Relaxed structures from a DFT study of a free-standing (011) film of 8 cation layers cut from polar orthorhombic (Pca21) Hf0.5Zr0.5O2; polar axis c, Hf and Zr in alternate planes, at +1.5% biaxial strain, with 1 × (OH⁻ added on the positive face and H⁺ added on the negative face) per 39 Å² cell

They can include metastable forms, forms that only their symmetry keeps from distorting, and reference structures, such as a clean host or a free molecule. Many lattices were held, and may come from another functional. Learned potentials proposed many of the starting structures, and made any amorphous part.

A film (2 H, 8 Hf, 33 O and 8 Zr atoms), relaxed in r2SCAN+rVV10:
51
Lattice="5.3268 0 0 0.0185 7.249 0 0 0 29.7" pbc="T T F"
H 2.246 4.401 7.017
O 2.583 5.057 7.625
O 3.801 7.185 9.4
O 1.226 0.038 9.482
Zr 2.448 5.575 9.491
O 4.266 2.645 9.915
O 1.671 3.478 9.861
Hf 2.554 1.6 9.99
O 3.908 5.206 11.021
Zr 5.107 7.101 10.994
Hf 0.089 3.59 11.195
O 1.234 5.533 11.333
O 0.901 1.601 11.629
O 3.367 0.903 11.709
O 3.998 3.373 12.855
Hf 2.797 5.305 12.901
O 1.327 3.693 13.133
Zr 2.403 1.828 13.231
O 4.586 6.382 13.202
O 1.892 6.949 13.742
O 3.832 1.554 14.704
Zr 5.075 3.469 14.701
Hf 0.115 7.147 14.835
O 1.121 1.824 14.939
O 3.262 4.635 14.91
O 0.582 5.156 15.505
O 4.035 6.996 16.435
Hf 2.774 1.602 16.57
Zr 2.428 5.369 16.59
O 1.371 0.006 16.703
O 4.523 2.822 16.729
O 1.881 3.324 17.192
O 3.837 5.127 18.167
Zr 5.121 7.073 18.246
Hf 0.144 3.506 18.35
O 3.298 1.036 18.532
O 1.174 5.407 18.489
O 0.628 1.519 18.991
O 4.067 3.371 19.965
Hf 2.772 5.177 19.962
O 1.387 3.587 20.234
O 4.506 6.422 20.202
Zr 2.524 1.706 20.357
O 1.898 6.907 20.696
Zr 5.198 3.371 21.711
Hf 0.186 7.1 21.739
O 4.004 1.433 21.771
O 1.127 1.748 22.047
O 3.229 4.455 21.956
O 0.407 5.237 22.507
H 2.686 4.779 22.683

A film (2 H, 8 Hf, 33 O and 8 Zr atoms), relaxed in r2SCAN+rVV10:
51
Lattice="5.3268 0 0 0.0185 7.249 0 0 0 29.9" pbc="T T F"
H 2.959 5.408 7.024
O 2.595 5.001 7.809
O 3.826 7.165 9.569
O 1.257 0.021 9.666
Zr 2.477 5.558 9.679
O 4.296 2.63 10.104
O 1.705 3.477 10.067
Hf 2.58 1.596 10.162
O 3.921 5.198 11.21
Zr 5.129 7.093 11.176
Hf 0.111 3.582 11.388
O 1.236 5.527 11.533
O 0.917 1.589 11.813
O 3.381 0.89 11.883
O 4.017 3.362 13.041
Hf 2.811 5.296 13.091
O 1.345 3.678 13.32
Zr 2.419 1.812 13.412
O 4.597 6.377 13.39
O 1.907 6.94 13.928
O 3.846 1.544 14.89
Zr 5.09 3.458 14.889
Hf 0.13 7.137 15.023
O 1.137 1.813 15.125
O 3.278 4.626 15.097
O 0.599 5.146 15.692
O 4.053 6.987 16.624
Hf 2.791 1.592 16.756
Zr 2.445 5.359 16.779
O 4.541 2.812 16.916
O 1.407 7.245 16.891
O 1.899 3.315 17.378
O 3.856 5.118 18.355
Zr 5.142 7.065 18.435
Hf 0.163 3.496 18.537
O 3.318 1.028 18.72
O 1.193 5.398 18.678
O 0.648 1.511 19.179
O 4.09 3.363 20.153
Hf 2.794 5.169 20.15
O 1.409 3.578 20.42
O 4.527 6.413 20.391
Zr 2.549 1.698 20.546
O 1.921 6.898 20.884
Zr 5.225 3.365 21.897
Hf 0.209 7.093 21.927
O 4.028 1.425 21.958
O 3.251 4.443 22.142
O 1.152 1.741 22.235
O 0.426 5.231 22.699
H 2.725 4.778 22.876

A film (2 H, 8 Hf, 33 O and 8 Zr atoms), relaxed in r2SCAN+rVV10:
51
Lattice="5.3268 0 0 0.0185 7.249 0 0 0 29.7" pbc="T T F"
H 2.24 4.402 7.012
O 2.581 5.063 7.612
O 3.811 7.187 9.387
O 1.236 0.042 9.471
Zr 2.458 5.578 9.479
O 1.681 3.481 9.849
O 4.277 2.65 9.901
Hf 2.565 1.603 9.978
O 3.917 5.209 11.009
Zr 5.117 7.103 10.981
Hf 0.099 3.594 11.182
O 1.243 5.536 11.32
O 0.913 1.604 11.617
O 3.381 0.908 11.697
O 4.005 3.378 12.842
Hf 2.806 5.307 12.894
O 1.333 3.697 13.119
Zr 2.413 1.834 13.216
O 4.596 6.377 13.191
O 1.903 6.955 13.726
O 3.849 1.554 14.685
Zr 5.081 3.477 14.689
Hf 0.129 7.149 14.819
O 1.138 1.832 14.929
O 3.266 4.631 14.906
O 0.597 5.157 15.498
O 4.039 6.986 16.408
Hf 2.783 1.602 16.543
Zr 2.44 5.373 16.601
O 1.373 0.012 16.686
O 4.531 2.827 16.717
O 1.895 3.318 17.194
O 3.858 5.145 18.182
Zr 5.122 7.058 18.218
Hf 0.152 3.539 18.326
O 3.283 0.992 18.498
O 1.177 5.41 18.461
O 0.633 1.533 18.982
O 3.987 3.278 19.848
Hf 2.815 5.173 20.033
O 4.525 6.469 20.188
Zr 2.427 1.699 20.263
O 1.324 3.631 20.282
O 1.858 6.904 20.685
Zr 5 3.313 21.638
O 3.942 1.46 21.746
Hf 0.156 7.168 21.737
O 3.442 4.6 21.913
O 1.078 1.708 22.014
O 0.625 5.276 22.613
H 1.592 5.131 22.688
